Relaxed structures from a DFT study of an adlayer of cod on Rh(211)

They can include metastable forms and reference structures, such as a clean host or a free molecule. Learned potentials proposed many of the starting structures, and made any amorphous part.

A slab (C32H48Rh120), relaxed in rev-vdW-DF2 with the first 60 atoms held:
200
Lattice="13.4753 0 0 -2.6951 13.2031 0 0 0 27.5" pbc="T T F"
Rh 6.738 0 6
Rh -0.27 1.32 6
Rh 6.199 2.641 6
Rh -0.808 3.961 6
Rh 5.66 5.281 6
Rh -1.347 6.601 6
Rh 5.121 7.922 6
Rh -1.887 9.242 6
Rh 4.582 10.562 6
Rh -2.426 11.883 6
Rh 2.156 0.44 6.778
Rh 8.624 1.76 6.778
Rh 1.617 3.081 6.778
Rh 8.085 4.401 6.778
Rh 1.078 5.721 6.778
Rh 7.546 7.042 6.778
Rh 0.539 8.362 6.778
Rh 7.007 9.682 6.778
Rh 0 11.002 6.778
Rh 6.468 12.323 6.778
Rh 11.05 0.88 7.556
Rh 4.043 2.2 7.556
Rh 10.511 3.521 7.556
Rh 3.504 4.841 7.556
Rh 9.972 6.161 7.556
Rh 2.965 7.482 7.556
Rh 9.433 8.802 7.556
Rh 2.426 10.122 7.556
Rh 8.894 11.443 7.556
Rh 1.887 12.763 7.556
Rh 0 0 8.334
Rh 6.468 1.32 8.334
Rh -0.539 2.641 8.334
Rh 5.929 3.961 8.334
Rh -1.078 5.281 8.334
Rh 5.39 6.601 8.334
Rh -1.617 7.922 8.334
Rh 4.851 9.242 8.334
Rh -2.156 10.562 8.334
Rh 4.312 11.883 8.334
Rh 8.894 0.44 9.112
Rh 1.887 1.76 9.112
Rh 8.355 3.081 9.112
Rh 1.347 4.401 9.112
Rh 7.816 5.721 9.112
Rh 0.808 7.042 9.112
Rh 7.277 8.362 9.112
Rh 0.27 9.682 9.112
Rh 6.738 11.002 9.112
Rh -0.269 12.323 9.112
Rh 4.312 0.88 9.89
Rh 10.78 2.2 9.89
Rh 3.773 3.521 9.89
Rh 10.241 4.841 9.89
Rh 3.234 6.161 9.89
Rh 9.702 7.482 9.89
Rh 2.695 8.802 9.89
Rh 9.163 10.122 9.89
Rh 2.156 11.443 9.89
Rh 8.624 12.763 9.89
Rh 13.182 1.315 10.644
Rh 6.175 2.63 10.642
Rh 12.643 3.954 10.644
Rh 5.633 5.28 10.648
Rh 12.102 6.594 10.65
Rh 11.567 9.237 10.649
Rh 11.028 11.877 10.64
Rh 5.1 7.92 10.655
Rh 4.559 10.561 10.652
Rh 4.02 13.197 10.668
Rh 2.136 0.435 11.398
Rh 8.611 1.757 11.386
Rh 1.603 3.079 11.388
Rh 8.057 4.396 11.394
Rh 1.052 5.71 11.38
Rh 7.527 7.037 11.398
Rh 0.521 8.36 11.393
Rh 6.984 9.669 11.413
Rh -0.023 11.001 11.399
Rh 6.454 12.322 11.402
Rh 11.061 0.908 12.217
Rh 4.057 2.197 12.212
Rh 10.504 3.519 12.22
Rh 3.503 4.869 12.227
Rh 9.974 6.164 12.231
Rh 2.973 7.477 12.195
Rh 9.444 8.786 12.198
Rh 2.437 10.138 12.225
Rh 8.897 11.444 12.186
Rh 1.887 12.768 12.246
Rh 6.489 1.327 13.032
Rh 12.925 2.648 12.976
Rh 5.917 3.957 12.99
Rh -1.068 5.278 13.021
Rh 5.389 6.615 12.992
Rh 11.846 7.934 12.976
Rh 4.847 9.257 13.024
Rh 11.311 10.564 13.024
Rh 4.326 11.887 13.03
Rh 10.773 13.191 12.989
Rh 0.793 7.017 13.636
Rh 8.88 0.437 13.688
Rh 1.869 1.78 13.674
Rh 8.321 3.09 13.667
Rh 1.31 4.38 13.671
Rh 7.79 5.688 13.684
Rh 7.283 8.359 13.689
Rh 0.237 9.672 13.684
Rh 6.741 11.004 13.708
Rh -0.316 12.318 13.693
Rh 3.723 3.512 14.427
Rh 10.195 4.818 14.445
Rh 2.598 8.78 14.409
Rh 8.572 12.76 14.447
Rh 4.246 0.872 14.513
Rh 9.133 10.115 14.461
Rh 2.078 11.429 14.512
Rh 9.661 7.482 14.638
Rh 10.765 2.174 14.666
Rh 3.124 6.169 14.767
H -0.086 1.645 15.199
H 5.823 6.44 15.316
H -1.218 7.606 15.404
H 5.133 4.298 15.802
C 12.503 1.631 15.867
H 7.274 8.203 15.857
C 4.927 6.393 15.963
C 11.335 7.759 15.994
H -1.674 9.81 16.045
H 4.443 12.917 15.952
H 8.504 1.81 16.11
H 11.249 5.639 16.137
H 0.744 5.942 16.106
H -0.733 12.582 16.129
C 12.18 0.242 16.227
C 4.44 5.077 16.215
H 1.573 8.126 16.211
C 8.33 8.12 16.216
H 3.732 10.515 16.229
H 10.362 12.77 16.213
H 5.089 8.467 16.326
H 2.671 1.841 16.377
C 9.552 1.759 16.443
H -0.385 3.599 16.356
C 1.787 6.027 16.447
C 10.668 6.563 16.372
C 3.062 11.371 16.406
C 3.346 0.975 16.473
H 4.931 2.37 16.516
H 9.523 3.891 16.48
C 2.329 7.351 16.472
C 8.846 9.482 16.451
C 4.723 1.298 16.587
C 10.187 3.016 16.615
H 1.492 9.974 16.642
C 11.376 9.064 16.746
H 8.048 10.21 16.704
C 1.706 11.046 16.653
H 6.613 12.881 16.709
C 3.838 12.589 16.821
C 12.662 2.738 16.898
H 7.758 6.181 16.896
C 4.805 7.568 16.903
H 1.755 3.991 17.016
C -0.09 12.959 16.958
C 9.834 0.496 17.228
C 8.365 7.02 17.277
C 10.073 9.637 17.333
C 11.289 0.043 17.436
C 5.796 0.594 17.4
C 2.2 4.923 17.395
C 3.72 4.728 17.508
C 3.392 7.771 17.469
H 10.242 10.708 17.535
C 0.705 11.784 17.526
H 6.573 1.349 17.612
C 11.356 3.187 17.562
C 9.77 6.499 17.592
H -1.355 8.957 17.565
H 4.571 12.257 17.583
H 1.892 0.089 17.74
H -0.067 2.431 17.662
H 5.544 7.471 17.724
H 3.254 8.833 17.727
H 8.573 12.181 17.718
H 3.924 3.68 17.776
H -0.042 11.04 17.845
H 11.449 4.238 17.872
H 9.695 5.465 17.961
H 9.343 0.599 18.22
H 7.869 7.384 18.201
H 11.743 0.571 18.297
H 4.139 5.336 18.327
H 9.862 9.179 18.32
H 5.372 0.329 18.384
H 1.751 5.1 18.394
H 10.234 7.079 18.408
H 3.256 7.209 18.407
H 11.159 2.613 18.484
H 1.213 12.105 18.451

A slab (C32H48Rh120), relaxed in rev-vdW-DF2 with the first 60 atoms held:
200
Lattice="13.4753 0 0 -2.6951 13.2031 0 0 0 27.5" pbc="T T F"
Rh 6.738 0 6
Rh -0.27 1.32 6
Rh 6.199 2.641 6
Rh -0.808 3.961 6
Rh 5.66 5.281 6
Rh -1.347 6.601 6
Rh 5.121 7.922 6
Rh -1.887 9.242 6
Rh 4.582 10.562 6
Rh -2.426 11.883 6
Rh 2.156 0.44 6.778
Rh 8.624 1.76 6.778
Rh 1.617 3.081 6.778
Rh 8.085 4.401 6.778
Rh 1.078 5.721 6.778
Rh 7.546 7.042 6.778
Rh 0.539 8.362 6.778
Rh 7.007 9.682 6.778
Rh 0 11.002 6.778
Rh 6.468 12.323 6.778
Rh 11.05 0.88 7.556
Rh 4.043 2.2 7.556
Rh 10.511 3.521 7.556
Rh 3.504 4.841 7.556
Rh 9.972 6.161 7.556
Rh 2.965 7.482 7.556
Rh 9.433 8.802 7.556
Rh 2.426 10.122 7.556
Rh 8.894 11.443 7.556
Rh 1.887 12.763 7.556
Rh 0 0 8.334
Rh 6.468 1.32 8.334
Rh -0.539 2.641 8.334
Rh 5.929 3.961 8.334
Rh -1.078 5.281 8.334
Rh 5.39 6.601 8.334
Rh -1.617 7.922 8.334
Rh 4.851 9.242 8.334
Rh -2.156 10.562 8.334
Rh 4.312 11.883 8.334
Rh 8.894 0.44 9.112
Rh 1.887 1.76 9.112
Rh 8.355 3.081 9.112
Rh 1.347 4.401 9.112
Rh 7.816 5.721 9.112
Rh 0.808 7.042 9.112
Rh 7.277 8.362 9.112
Rh 0.27 9.682 9.112
Rh 6.738 11.002 9.112
Rh -0.269 12.323 9.112
Rh 4.312 0.88 9.89
Rh 10.78 2.2 9.89
Rh 3.773 3.521 9.89
Rh 10.241 4.841 9.89
Rh 3.234 6.161 9.89
Rh 9.702 7.482 9.89
Rh 2.695 8.802 9.89
Rh 9.163 10.122 9.89
Rh 2.156 11.443 9.89
Rh 8.624 12.763 9.89
Rh 13.178 1.315 10.644
Rh 12.104 6.593 10.64
Rh 5.092 7.917 10.647
Rh 4.019 13.194 10.64
Rh 6.173 2.636 10.656
Rh 12.646 3.957 10.656
Rh 5.638 5.277 10.651
Rh 11.563 9.238 10.657
Rh 4.56 10.557 10.658
Rh 11.028 11.878 10.65
Rh 2.131 0.435 11.395
Rh 8.598 1.752 11.392
Rh 1.601 3.071 11.384
Rh 8.072 4.395 11.393
Rh 1.063 5.716 11.393
Rh 7.52 7.038 11.396
Rh 0.513 8.355 11.393
Rh 6.991 9.673 11.386
Rh -0.014 10.997 11.396
Rh 6.454 12.316 11.394
Rh 11.044 0.893 12.223
Rh 4.037 2.223 12.232
Rh 10.521 3.524 12.22
Rh 3.518 4.835 12.209
Rh 9.98 6.154 12.208
Rh 2.959 7.494 12.226
Rh 9.427 8.823 12.232
Rh 2.435 10.125 12.225
Rh 8.907 11.437 12.212
Rh 1.895 12.756 12.208
Rh 6.479 1.308 13.006
Rh -0.519 2.647 13.006
Rh 5.924 3.967 12.986
Rh 12.39 5.284 13.017
Rh 5.379 6.598 13.023
Rh -1.608 7.911 13.007
Rh 4.87 9.248 13.011
Rh 11.311 10.567 12.987
Rh 4.308 11.885 13.016
Rh 10.77 13.2 13.021
Rh 8.864 0.421 13.698
Rh 1.858 1.747 13.679
Rh 8.342 3.041 13.668
Rh 1.342 4.382 13.651
Rh 7.791 5.754 13.674
Rh 0.776 7.025 13.698
Rh 7.249 8.35 13.681
Rh 0.254 9.646 13.672
Rh 6.736 10.982 13.657
Rh -0.293 12.356 13.676
Rh 4.277 0.865 14.43
Rh 3.144 6.15 14.415
Rh 9.664 7.463 14.43
Rh 8.539 12.755 14.413
Rh 10.812 2.216 14.494
Rh 10.107 4.811 14.511
Rh 2.714 8.812 14.501
Rh 2.032 11.417 14.508
Rh 3.692 3.53 14.808
Rh 9.08 10.13 14.828
H 6.354 4.011 15.282
H -1.758 10.734 15.292
H 11.274 8.46 15.731
H 5.826 1.78 15.762
H -0.497 4.381 15.848
H 4.933 10.888 15.845
H 12.885 1.886 15.99
C 5.494 3.871 15.963
H 4.741 8.393 16.032
C 10.872 10.539 15.978
C 5.133 2.52 16.223
H 8.127 2.677 16.181
H 1.419 3.033 16.16
C 10.575 9.171 16.222
H 0.015 9.387 16.182
H 6.843 9.489 16.189
C 12.029 2.519 16.268
H 8.199 5.213 16.288
H 2.043 5.31 16.316
C 3.913 9.07 16.29
H 0.176 11.93 16.308
C 9.084 4.576 16.432
H 5.497 5.946 16.356
C 1.032 11.252 16.442
H 7.371 11.803 16.35
H 10.779 12.606 16.404
C 2.437 3.22 16.516
C 7.852 9.726 16.543
H 2.194 13.003 16.536
H 10.982 0.718 16.622
C 10.858 1.808 16.622
C 2.844 4.588 16.567
C 10.293 5.293 16.591
H 10.155 6.383 16.561
H 2.773 7.329 16.647
C 2.704 8.421 16.639
C 8.192 11.111 16.606
C 2.278 11.909 16.58
C 12.493 3.884 16.714
C 4.431 10.42 16.717
C 5.309 5.018 16.927
H 2.608 1.175 17.05
C 8.686 3.221 16.97
C 0.583 9.914 16.976
C 10.637 11.661 16.961
H 8.129 7.687 17.058
C 2.956 2.145 17.445
H -0.169 3.713 17.449
C 11.526 4.879 17.361
C 3.498 11.455 17.351
C 4.488 2.124 17.542
C 9.742 2.268 17.535
C 3.901 5.082 17.541
H 12.117 5.793 17.548
C 8.433 8.671 17.458
C 9.966 8.727 17.542
C 1.606 8.932 17.547
H 5.237 10.23 17.454
H 4.12 12.351 17.528
C 9.229 11.646 17.581
H 6.083 4.974 17.721
H 4.821 1.12 17.843
H 7.943 3.406 17.773
H 3.682 6.119 17.836
H 10.358 7.74 17.826
H -0.162 10.121 17.772
H -2.06 11.644 17.752
H 9.193 1.367 17.86
H 1.027 8.054 17.883
H 8.963 12.668 17.887
H 4.845 2.8 18.335
H 10.294 9.411 18.34
H 2.497 2.261 18.449
H 11.223 4.514 18.358
H 3.183 11.111 18.351
H 10.179 2.697 18.453
H 3.845 4.494 18.471
H 7.977 8.756 18.466
H 2.058 9.356 18.461
H 9.207 11.046 18.504

A slab (C40H60Rh120), relaxed in rev-vdW-DF2 with the first 60 atoms held:
220
Lattice="13.4753 0 0 -2.6951 13.2031 0 0 0 27.5" pbc="T T F"
Rh 6.738 0 6
Rh -0.27 1.32 6
Rh 6.199 2.641 6
Rh -0.808 3.961 6
Rh 5.66 5.281 6
Rh -1.347 6.601 6
Rh 5.121 7.922 6
Rh -1.887 9.242 6
Rh 4.582 10.562 6
Rh -2.426 11.883 6
Rh 2.156 0.44 6.778
Rh 8.624 1.76 6.778
Rh 1.617 3.081 6.778
Rh 8.085 4.401 6.778
Rh 1.078 5.721 6.778
Rh 7.546 7.042 6.778
Rh 0.539 8.362 6.778
Rh 7.007 9.682 6.778
Rh 0 11.002 6.778
Rh 6.468 12.323 6.778
Rh 11.05 0.88 7.556
Rh 4.043 2.2 7.556
Rh 10.511 3.521 7.556
Rh 3.504 4.841 7.556
Rh 9.972 6.161 7.556
Rh 2.965 7.482 7.556
Rh 9.433 8.802 7.556
Rh 2.426 10.122 7.556
Rh 8.894 11.443 7.556
Rh 1.887 12.763 7.556
Rh 0 0 8.334
Rh 6.468 1.32 8.334
Rh -0.539 2.641 8.334
Rh 5.929 3.961 8.334
Rh -1.078 5.281 8.334
Rh 5.39 6.601 8.334
Rh -1.617 7.922 8.334
Rh 4.851 9.242 8.334
Rh -2.156 10.562 8.334
Rh 4.312 11.883 8.334
Rh 8.894 0.44 9.112
Rh 1.887 1.76 9.112
Rh 8.355 3.081 9.112
Rh 1.347 4.401 9.112
Rh 7.816 5.721 9.112
Rh 0.808 7.042 9.112
Rh 7.277 8.362 9.112
Rh 0.27 9.682 9.112
Rh 6.738 11.002 9.112
Rh -0.269 12.323 9.112
Rh 4.312 0.88 9.89
Rh 10.78 2.2 9.89
Rh 3.773 3.521 9.89
Rh 10.241 4.841 9.89
Rh 3.234 6.161 9.89
Rh 9.702 7.482 9.89
Rh 2.695 8.802 9.89
Rh 9.163 10.122 9.89
Rh 2.156 11.443 9.89
Rh 8.624 12.763 9.89
Rh 13.18 1.316 10.647
Rh 6.177 2.635 10.645
Rh 12.104 6.593 10.65
Rh 5.102 7.92 10.65
Rh 11.03 11.873 10.638
Rh 12.645 3.953 10.652
Rh 5.632 5.283 10.657
Rh 11.567 9.236 10.655
Rh 4.561 10.562 10.659
Rh 4.023 13.194 10.658
Rh 2.124 0.434 11.397
Rh 8.604 1.757 11.385
Rh 1.598 3.079 11.396
Rh 8.062 4.397 11.39
Rh 1.055 5.71 11.399
Rh 7.527 7.037 11.401
Rh 0.518 8.355 11.399
Rh 6.99 9.667 11.414
Rh -0.019 10.993 11.398
Rh 6.459 12.323 11.402
Rh 11.056 0.905 12.213
Rh 4.045 2.205 12.193
Rh 10.508 3.52 12.226
Rh 3.5 4.845 12.24
Rh 9.976 6.161 12.23
Rh 2.969 7.486 12.181
Rh 9.439 8.785 12.201
Rh 2.439 10.121 12.235
Rh 8.907 11.443 12.187
Rh 1.887 12.767 12.216
Rh 6.485 1.32 13.021
Rh 12.929 2.648 12.996
Rh 5.906 3.967 12.995
Rh -1.07 5.279 13.02
Rh 5.392 6.611 13.024
Rh 11.853 7.926 12.991
Rh 4.863 9.255 13.01
Rh 11.317 10.562 13.03
Rh 4.327 11.889 13.042
Rh 10.768 13.186 12.989
Rh 8.878 0.437 13.687
Rh 1.856 1.752 13.691
Rh 8.32 3.085 13.653
Rh 1.324 4.381 13.702
Rh 7.771 5.682 13.681
Rh 0.784 7.037 13.682
Rh 7.266 8.356 13.704
Rh 0.245 9.668 13.691
Rh 6.741 11.011 13.703
Rh -0.312 12.327 13.683
Rh 4.254 0.869 14.409
Rh 10.185 4.812 14.446
Rh 2.669 8.81 14.429
Rh 8.583 12.761 14.445
Rh 3.777 3.511 14.494
Rh 3.141 6.159 14.502
Rh 9.128 10.116 14.464
Rh 2.06 11.438 14.505
Rh 9.627 7.476 14.606
Rh 10.749 2.167 14.679
H -0.111 1.693 15.264
H -1.329 7.52 15.474
H 7.15 8.221 15.753
C 12.468 1.636 15.914
H 6.946 4.195 16.008
C 11.214 7.678 16.039
H 8.473 1.655 16.059
C 8.211 8.111 16.127
H -1.799 9.714 16.096
C 12.179 0.229 16.238
H 6.616 2.454 16.162
H 11.115 5.558 16.175
H 10.381 12.783 16.22
C 4.858 3.677 16.297
H 0.461 7.056 16.338
C 3.281 7.394 16.259
H 2.657 8.353 16.317
H 4.449 1.599 16.448
C 9.51 1.647 16.421
C 3.939 2.591 16.437
C 10.515 6.484 16.369
C 8.739 9.455 16.426
C 6.321 3.45 16.537
H -0.471 3.601 16.478
H 9.411 3.78 16.478
C 2.461 6.238 16.501
C 1.297 11.223 16.498
C 2.545 11.905 16.521
H -0.167 12.84 16.475
C 10.092 2.924 16.629
H 5.179 8.375 16.601
H 2.485 12.998 16.64
H 4.537 4.635 16.722
H 7.57 6.169 16.718
H 7.945 10.188 16.675
H 6.608 12.765 16.679
C 11.245 8.976 16.798
H 1.332 10.157 16.751
H 4.664 11.834 16.943
C 12.568 2.72 16.979
H 2.973 5.421 17.015
C 1.06 6.433 17.026
H 5.168 6.644 16.982
C 4.566 7.566 17.034
H -0.817 11.269 16.971
C 0.068 11.918 17.04
H 0.538 5.467 17.128
H 3.841 10.272 17.069
C 9.809 0.39 17.206
H 2.082 3.425 17.207
C 8.172 6.982 17.158
C 3.726 11.348 17.261
C 9.935 9.555 17.357
C 8.58 13.181 17.43
H 2.304 1.705 17.541
C 2.837 2.667 17.472
C 9.547 6.421 17.535
C 11.229 3.125 17.607
H -1.497 8.875 17.627
H 10.12 10.615 17.598
H 8.59 12.112 17.694
H -0.186 2.405 17.761
H 11.278 4.178 17.925
H 9.428 5.383 17.88
C 6.561 3.558 18.07
H 7.629 7.329 18.062
H 9.303 0.482 18.192
H 1.408 8.222 18.207
H 11.696 0.507 18.307
H 7.647 3.589 18.256
H 9.68 9.074 18.322
H 6.157 4.532 18.406
H 9.979 6.973 18.388
C 1.165 7.163 18.401
H 11.025 2.541 18.522
C 4.231 7.918 18.512
H 3.607 8.824 18.496
C 0.378 12.295 18.517
H 1.071 13.148 18.49
C 3.476 3.058 18.841
H 3.762 4.12 18.779
C 3.49 11.626 18.78
C 5.963 2.437 18.885
H 0.18 7.147 18.899
H 3.353 12.716 18.892
H 5.169 8.193 19.025
H -0.545 12.638 19.016
H 6.687 1.696 19.245
C 4.678 2.232 19.226
C 2.214 6.551 19.293
C 3.525 6.848 19.309
C 1.008 11.172 19.299
H 4.408 11.365 19.332
C 2.319 10.891 19.401
H 2.707 2.984 19.629
H 4.472 1.355 19.847
H 0.313 10.493 19.809
H 1.877 5.727 19.932
H 4.163 6.253 19.974
H 2.582 10.015 20.003

A slab (C40H60Rh120), relaxed in rev-vdW-DF2 with the first 60 atoms held:
220
Lattice="13.4753 0 0 -2.6951 13.2031 0 0 0 27.5" pbc="T T F"
Rh 6.738 0 6
Rh -0.27 1.32 6
Rh 6.199 2.641 6
Rh -0.808 3.961 6
Rh 5.66 5.281 6
Rh -1.347 6.601 6
Rh 5.121 7.922 6
Rh -1.887 9.242 6
Rh 4.582 10.562 6
Rh -2.426 11.883 6
Rh 2.156 0.44 6.778
Rh 8.624 1.76 6.778
Rh 1.617 3.081 6.778
Rh 8.085 4.401 6.778
Rh 1.078 5.721 6.778
Rh 7.546 7.042 6.778
Rh 0.539 8.362 6.778
Rh 7.007 9.682 6.778
Rh 0 11.002 6.778
Rh 6.468 12.323 6.778
Rh 11.05 0.88 7.556
Rh 4.043 2.2 7.556
Rh 10.511 3.521 7.556
Rh 3.504 4.841 7.556
Rh 9.972 6.161 7.556
Rh 2.965 7.482 7.556
Rh 9.433 8.802 7.556
Rh 2.426 10.122 7.556
Rh 8.894 11.443 7.556
Rh 1.887 12.763 7.556
Rh 0 0 8.334
Rh 6.468 1.32 8.334
Rh -0.539 2.641 8.334
Rh 5.929 3.961 8.334
Rh -1.078 5.281 8.334
Rh 5.39 6.601 8.334
Rh -1.617 7.922 8.334
Rh 4.851 9.242 8.334
Rh -2.156 10.562 8.334
Rh 4.312 11.883 8.334
Rh 8.894 0.44 9.112
Rh 1.887 1.76 9.112
Rh 8.355 3.081 9.112
Rh 1.347 4.401 9.112
Rh 7.816 5.721 9.112
Rh 0.808 7.042 9.112
Rh 7.277 8.362 9.112
Rh 0.27 9.682 9.112
Rh 6.738 11.002 9.112
Rh -0.269 12.323 9.112
Rh 4.312 0.88 9.89
Rh 10.78 2.2 9.89
Rh 3.773 3.521 9.89
Rh 10.241 4.841 9.89
Rh 3.234 6.161 9.89
Rh 9.702 7.482 9.89
Rh 2.695 8.802 9.89
Rh 9.163 10.122 9.89
Rh 2.156 11.443 9.89
Rh 8.624 12.763 9.89
Rh 6.18 2.634 10.645
Rh 12.644 3.949 10.644
Rh 12.104 6.594 10.646
Rh 5.101 7.918 10.646
Rh 11.025 11.877 10.649
Rh 13.179 1.314 10.658
Rh 5.632 5.278 10.657
Rh 11.567 9.239 10.652
Rh 4.558 10.562 10.654
Rh 4.023 13.196 10.659
Rh 2.13 0.434 11.396
Rh 8.606 1.754 11.4
Rh 1.599 3.074 11.399
Rh 8.066 4.396 11.393
Rh 1.057 5.707 11.397
Rh 7.53 7.031 11.383
Rh 0.519 8.356 11.395
Rh 6.986 9.68 11.398
Rh -0.022 10.995 11.394
Rh 6.454 12.322 11.399
Rh 11.049 0.883 12.247
Rh 4.05 2.204 12.197
Rh 10.518 3.513 12.211
Rh 3.5 4.838 12.24
Rh 9.976 6.186 12.229
Rh 2.973 7.482 12.177
Rh 9.433 8.795 12.194
Rh 2.434 10.116 12.228
Rh 8.893 11.454 12.23
Rh 1.881 12.765 12.215
Rh 6.477 1.322 13.019
Rh -0.525 2.639 13.025
Rh 5.924 3.962 12.996
Rh -1.065 5.272 12.993
Rh 5.398 6.606 13.026
Rh -1.618 7.93 12.976
Rh 4.855 9.246 13.004
Rh -2.158 10.565 13.03
Rh 4.313 11.887 13.035
Rh 10.775 13.2 13.008
Rh 7.252 8.34 13.649
Rh 8.858 0.434 13.704
Rh 1.856 1.749 13.7
Rh 8.339 3.096 13.68
Rh 1.327 4.377 13.705
Rh 7.78 5.701 13.675
Rh 0.8 7.03 13.675
Rh 0.247 9.673 13.685
Rh 6.698 10.994 13.7
Rh -0.308 12.322 13.687
Rh 4.251 0.859 14.415
Rh 10.189 4.82 14.429
Rh 2.672 8.804 14.421
Rh 9.069 10.102 14.413
Rh 10.738 2.195 14.515
Rh 3.799 3.502 14.495
Rh 3.154 6.149 14.498
Rh 2.077 11.431 14.498
Rh 8.582 12.755 14.519
Rh 9.626 7.485 14.723
H -1.115 7.597 15.179
H 0.305 1.098 15.827
H 11.6 5.528 15.757
C 11.473 7.623 15.845
H 6.993 4.116 16.019
C 10.927 6.341 16.149
H 7.309 7.451 16.144
H -1.683 9.678 16.113
H 10.385 11.905 16.116
H 6.665 2.377 16.198
C 3.353 7.37 16.249
H 8.23 9.574 16.21
H 8.587 0.673 16.306
C 4.901 3.623 16.291
H 2.744 8.334 16.322
C 9.717 12.75 16.342
H 4.455 1.552 16.446
C 3.961 2.554 16.43
H 0.529 7.03 16.422
C 8.982 8.769 16.425
C 9.961 2.297 16.527
H 9.27 3.15 16.451
H 11.515 3.722 16.471
C 2.537 6.218 16.519
C 8.362 7.478 16.453
H 5.279 8.324 16.497
C 1.435 11.187 16.526
C 2.675 11.883 16.483
C 11.336 2.647 16.558
C 6.36 3.379 16.551
H -0.058 12.771 16.557
H 2.614 12.976 16.605
C 13.196 0.772 16.714
H 4.595 4.588 16.708
C 11.478 8.827 16.746
H 8.194 11.331 16.71
C 8.39 12.404 16.69
H 1.496 10.122 16.779
H 4.818 11.812 16.77
H 5.254 6.597 16.907
H 3.063 5.4 17.015
C 4.671 7.533 16.968
H 4.002 10.256 16.974
C 9.276 1.075 17.081
H 8.2 5.475 17.087
C 1.156 6.417 17.092
H -0.647 11.2 17.126
C 0.227 11.868 17.128
H 2.087 3.387 17.165
H 0.639 5.449 17.223
C 3.9 11.336 17.155
C 12.476 1.982 17.308
H -0.225 2.755 17.444
C 8.733 6.378 17.419
C 10.111 9.143 17.369
H 0.481 0.448 17.454
C 2.854 2.651 17.461
C 10.237 6.064 17.476
H -1.22 8.711 17.53
H 2.342 1.683 17.558
H 10.055 10.218 17.605
C 7.441 13.138 17.619
H 10.372 5.007 17.753
H 8.617 1.41 17.907
H 6.739 12.384 18.013
C 6.572 3.522 18.087
H 1.549 8.219 18.236
H 12.125 1.737 18.326
H 7.654 3.55 18.297
H 10.735 6.651 18.268
H 9.979 8.613 18.327
H 6.175 4.511 18.387
H 8.343 6.617 18.43
H 3.784 8.821 18.447
H 10.701 0.291 18.497
C 1.313 7.164 18.455
C 4.397 7.907 18.453
H 1.3 13.139 18.487
C 0.619 12.281 18.574
H 3.769 4.145 18.731
C 3.752 11.638 18.681
C 3.471 3.089 18.823
H 3.621 12.73 18.782
C 5.946 2.439 18.932
H 5.356 8.175 18.929
H 0.348 7.156 18.99
H -0.276 12.63 19.121
H 4.7 11.386 19.186
H 6.653 1.707 19.34
C 4.654 2.266 19.261
C 2.393 6.565 19.318
C 3.705 6.856 19.288
C 1.302 11.183 19.345
C 2.62 10.914 19.381
H 2.685 3.051 19.597
H 4.427 1.419 19.916
H 4.358 6.267 19.943
H 0.644 10.511 19.91
H 2.075 5.754 19.983
H 2.92 10.055 19.991
